Relaxed structures: Pm-3m ScAl3(111) on Fm-3m Pd(111)

3 cells of ScAl3(111) on 13 of Pd(111), with [1-21] along [3-41]; the film is strained by −0.6% and −0.6% in the plane and +0.5% along its normal. The learned potential PET-MAD placed the film on the substrate, for up to three pairs of terminations. DFT then relaxed up to 6 Å on each side of the interface, with the rest of the substrate held and the rest of the film rigid, and the same atoms of each slab alone.

The interface (45 Al, 78 Pd and 15 Sc atoms), relaxed in r2SCAN+rVV10:
138
Lattice="-2.7557 9.5462 0 -6.8894 -7.1597 0 0 0 36" pbc="T T F"
Pd -6.887 -3.978 6.564
Pd -4.131 -3.978 6.564
Pd -8.265 -1.591 6.564
Pd -5.509 -1.591 6.564
Pd -2.753 -1.591 6.564
Pd -6.887 0.795 6.564
Pd -4.131 0.795 6.564
Pd -1.375 0.795 6.564
Pd -8.265 3.182 6.564
Pd -5.509 3.182 6.564
Pd -2.753 3.182 6.564
Pd -4.131 5.568 6.564
Pd -2.753 7.955 6.564
Pd -6.888 -5.572 8.82
Pd -5.511 -3.185 8.82
Pd -6.888 -0.799 8.82
Pd -4.133 -0.799 8.82
Pd -1.377 -0.799 8.82
Pd -8.266 1.588 8.82
Pd -5.511 1.588 8.82
Pd -2.755 1.588 8.82
Pd -6.888 3.975 8.82
Pd -4.133 3.974 8.82
Pd -1.377 3.975 8.82
Pd -5.511 6.361 8.82
Pd -2.755 6.361 8.82
Pd -5.511 -4.773 11.047
Pd -6.889 -2.387 11.047
Pd -4.134 -2.387 11.047
Pd -8.267 0 11.047
Pd -5.512 0 11.047
Pd -2.756 0 11.047
Pd 0 0 11.047
Pd -6.889 2.387 11.047
Pd -4.134 2.387 11.047
Pd -1.378 2.387 11.047
Pd -5.512 4.773 11.047
Pd -2.756 4.773 11.047
Pd -4.134 7.16 11.047
Pd -6.906 -3.946 13.288
Pd -4.143 -3.933 13.305
Pd -8.305 -1.579 13.281
Pd -5.525 -1.565 13.269
Pd -2.741 -1.576 13.292
Pd -6.9 0.828 13.262
Pd -4.136 0.816 13.264
Pd -1.379 0.816 13.287
Pd -8.272 3.224 13.284
Pd -5.522 3.229 13.289
Pd -2.778 3.197 13.3
Pd -4.148 5.592 13.324
Pd -2.753 7.977 13.301
Pd -6.901 -5.515 15.548
Pd -6.973 -0.773 15.458
Pd -4.099 -0.796 15.48
Pd -2.761 1.591 15.544
Pd -8.252 1.669 15.533
Pd -5.512 1.668 15.466
Pd -5.561 -3.118 15.554
Pd -1.361 -0.749 15.563
Pd -4.141 4.01 15.591
Pd -1.414 3.998 15.556
Pd -6.908 4.052 15.556
Pd -5.53 6.398 15.603
Pd -2.783 6.419 15.585
Pd -5.551 -0.009 17.503
Pd -6.758 2.472 17.846
Pd -6.849 -7.078 17.86
Pd -5.559 -4.706 17.863
Pd -4.279 -2.41 17.901
Pd -7.067 -2.281 17.897
Pd -2.795 -0.127 17.92
Pd -8.274 0.176 17.851
Pd -4.066 2.288 17.861
Pd -1.419 2.369 17.871
Pd -5.479 4.784 17.907
Pd -2.807 4.838 17.88
Pd -4.171 7.181 17.893
Al -6 -2.684 19.94
Sc -5.464 0.182 19.91
Al -2.753 1.142 19.901
Al -7.729 1.984 19.907
Al -4.997 3.014 19.916
Al -2.003 3.714 19.892
Al -6.88 4.962 19.896
Al -3.44 8.479 19.882
Sc -6.855 -5.436 20.023
Al -3.285 -1.733 19.95
Al -8.176 -0.858 19.96
Sc -4.093 5.701 20.054
Al -7.312 -3.816 22.312
Sc -4.545 -3.03 22.332
Al -6.609 -1.047 22.293
Al -3.88 -0.224 22.29
Al -1.146 0.548 22.31
Sc -8.721 0.923 22.321
Al -5.965 1.734 22.291
Sc -3.215 2.56 22.317
Al -8.002 3.71 22.306
Al -5.273 4.517 22.331
Al -2.48 5.308 22.325
Al -4.57 7.323 22.328
Al -5.721 -4.223 24.683
Sc -7.788 -2.236 24.68
Al -5.031 -1.438 24.677
Sc -2.276 -0.645 24.68
Al -7.103 0.548 24.681
Al -4.343 1.346 24.683
Al -1.591 2.139 24.681
Al -9.165 2.54 24.677
Sc -6.41 3.333 24.68
Al -3.653 4.131 24.677
Al -5.725 6.116 24.681
Al -2.965 6.915 24.683
Sc -6.869 -5.414 27
Sc -5.491 0.154 27
Sc -4.114 5.723 27
Al -6.192 -2.629 27.066
Al -3.419 -1.828 27.066
Al -8.243 -0.652 27.065
Al -2.732 0.939 27.065
Al -7.553 2.149 27.066
Al -4.814 2.94 27.066
Al -2.041 3.74 27.066
Al -6.866 4.917 27.065
Al -3.436 8.509 27.066
Sc -4.575 -3.025 29.388
Sc -8.709 0.953 29.388
Sc -3.198 2.544 29.388
Al -7.336 -3.804 29.473
Al -6.658 -1.052 29.474
Al -3.863 -0.249 29.472
Al -1.146 0.538 29.474
Al -5.958 1.765 29.473
Al -7.997 3.728 29.472
Al -5.28 4.516 29.474
Al -2.485 5.319 29.472
Al -4.581 7.333 29.473

The strained slab of Pm-3m ScAl3(111) alone (45 Al and 15 Sc atoms), relaxed in r2SCAN+rVV10:
60
Lattice="-2.7557 9.5462 0 -6.8894 -7.1597 0 0 0 23.04" pbc="T T F"
Al -6.181 -2.629 6.664
Al -3.395 -1.822 6.677
Al -8.226 -0.664 6.677
Al -2.715 0.926 6.677
Al -7.529 2.156 6.677
Al -4.803 2.939 6.664
Al -2.017 3.747 6.677
Al -6.848 4.904 6.677
Al -3.425 8.508 6.664
Sc -6.854 -5.417 6.83
Sc -5.476 0.151 6.83
Sc -4.098 5.72 6.83
Al -7.313 -3.806 9.132
Al -6.634 -1.062 9.131
Al -3.85 -0.251 9.126
Al -1.123 0.529 9.131
Al -5.935 1.763 9.132
Al -7.984 3.726 9.126
Al -5.256 4.507 9.131
Al -2.472 5.317 9.126
Al -4.557 7.331 9.132
Sc -4.554 -3.032 9.189
Sc -8.687 0.945 9.189
Sc -3.176 2.537 9.189
Al -5.7 -4.224 11.522
Sc -7.767 -2.237 11.519
Al -5.011 -1.439 11.517
Sc -2.256 -0.646 11.519
Al -7.082 0.547 11.521
Al -4.322 1.345 11.522
Al -1.571 2.137 11.521
Al -9.144 2.539 11.517
Sc -6.389 3.331 11.519
Al -3.633 4.13 11.517
Al -5.704 6.115 11.521
Al -2.944 6.913 11.522
Sc -6.849 -5.415 13.839
Sc -5.471 0.153 13.839
Sc -4.093 5.722 13.839
Al -6.172 -2.63 13.906
Al -3.399 -1.83 13.905
Al -8.223 -0.653 13.905
Al -2.712 0.938 13.905
Al -7.532 2.148 13.905
Al -4.794 2.939 13.906
Al -2.021 3.739 13.905
Al -6.845 4.915 13.905
Al -3.416 8.508 13.906
Sc -4.555 -3.026 16.228
Sc -8.688 0.952 16.228
Sc -3.177 2.543 16.228
Al -7.316 -3.805 16.312
Al -6.637 -1.054 16.313
Al -3.843 -0.25 16.311
Al -1.126 0.537 16.313
Al -5.938 1.764 16.312
Al -7.976 3.727 16.311
Al -5.26 4.515 16.313
Al -2.465 5.318 16.311
Al -4.56 7.332 16.312
